Relaxed point defects in BaMgNi3O8 (R-3m)

Each is one defect in a periodic cell, named by the atoms that it adds and removes. Nearby atoms may have rearranged, and its site needn't be the most stable one. Unless it was free, the lattice is the bulk crystal's, which may come from another functional.

One interstitial O atom (Ba4Mg4Ni12O33), relaxed in r2SCAN+U with the lattice free:
53
Lattice="-5.6779 -3.2996 6.3284 5.6779 -3.2996 6.3283 0.0001 0.0437 19.0079" pbc="T T T"
O 0.022 -0.004 4.023
Ba 0.067 -3.146 6.261
O -4.359 -4.044 8.342
O -1.313 -4.044 8.342
O 1.343 -3.995 8.432
O 4.34 -3.995 8.432
O 0.015 -1.679 8.486
Mg 2.842 -4.873 9.417
Ni -4.256 -2.488 9.393
Ni -1.417 -2.488 9.393
Ni 1.42 -2.426 9.471
O -2.836 -3.248 10.341
O -0.017 -3.303 10.352
O 2.842 -3.16 10.455
O -1.481 -1.013 10.48
Ba -0.062 -6.445 12.59
Ba -2.836 -1.773 12.65
Ba 2.842 -1.686 12.738
O -0.009 -4.979 14.814
O 2.842 -4.928 14.786
O -2.836 -4.88 14.883
O -1.491 -2.403 14.87
O 1.562 -2.361 15.023
Ni -1.415 -5.726 15.8
Ni 2.842 -3.393 15.946
Ni -2.836 -3.259 15.856
Mg 0.017 -3.252 15.901
O 1.486 -4.313 16.809
O -4.167 -4.155 16.84
O -1.506 -4.155 16.84
O -0.012 -1.429 16.83
O 2.842 -2.349 17.437
O 2.842 -3.409 21.078
O -5.676 -3.265 21.143
O 0.004 -3.265 21.143
O 1.496 -5.703 21.199
O -2.836 -3.308 21.172
O -1.557 -5.661 21.351
Ni 0.017 -1.563 22.049
Ni 1.427 -4.069 22.113
Ni 4.256 -4.069 22.113
Mg -0.012 -6.551 22.229
Ni -4.273 -3.982 22.186
Ni -1.4 -3.982 22.186
O 1.361 -2.435 23.019
O 2.842 -4.874 23.089
O -1.285 -2.365 23.079
O 0.017 -4.728 23.158
O -2.836 -4.358 23.374
Mg -2.836 -4.902 28.279
Ni -0.011 -4.863 28.377
O -1.355 -5.735 29.348
O 1.29 -5.665 29.407
